Relaxed structures from a DFT study of a free-standing 0.86 nm diameter [100] nanowire of NiSi2 (Fm-3m); 24 atoms per repeat

They can include metastable forms, forms that only their symmetry keeps from distorting, and reference structures, such as a clean host or a free molecule. Many lattices were held, and may come from another functional.

A wire (8 Ni and 16 Si atoms), relaxed in PBEsol:
24
Lattice="5.3831 0 0 0 19.1 0 0 -9.55 16.5411" pbc="T F F"
Ni 2.692 5.615 5.41
Si 1.195 3.84 5.487
Si 4.188 3.84 5.487
Si 1.346 7.555 5.49
Si 4.038 7.555 5.49
Ni 2.692 2.198 5.693
Si 1.346 5.802 7.243
Si 4.037 5.802 7.243
Si 1.195 1.992 7.336
Si 4.188 1.992 7.336
Ni 0 7.635 7.43
Ni 0 4.023 7.518
Ni 2.692 5.527 9.023
Ni 2.692 1.915 9.111
Si 1.497 7.558 9.205
Si 3.887 7.558 9.205
Si 1.345 3.748 9.298
Si 4.038 3.748 9.298
Ni 0 7.352 10.849
Si 1.346 1.995 11.051
Si 4.037 1.995 11.051
Ni 0 3.935 11.132
Si 1.497 5.71 11.054
Si 3.886 5.71 11.054

A wire (8 Ni and 16 Si atoms, spin-polarized), relaxed in r2SCAN:
24
Lattice="5.3831 0 0 0 19.1 0 0 -9.55 16.5411" pbc="T F F"
Ni 2.692 5.604 5.408
Si 1.19 3.829 5.49
Si 4.193 3.829 5.49
Si 1.346 7.535 5.508
Si 4.037 7.535 5.508
Ni 2.692 2.185 5.69
Si 1.189 1.994 7.329
Si 4.194 1.994 7.329
Si 1.347 5.791 7.251
Si 4.036 5.791 7.251
Ni 0 7.63 7.439
Ni 0 4.013 7.509
Ni 2.692 5.537 9.032
Ni 2.692 1.92 9.103
Si 1.503 7.556 9.212
Si 3.88 7.556 9.212
Si 1.344 3.759 9.29
Si 4.039 3.759 9.29
Ni 0 7.365 10.851
Si 1.346 2.015 11.033
Si 4.037 2.015 11.033
Ni 0 3.946 11.133
Si 1.501 5.721 11.051
Si 3.882 5.721 11.051
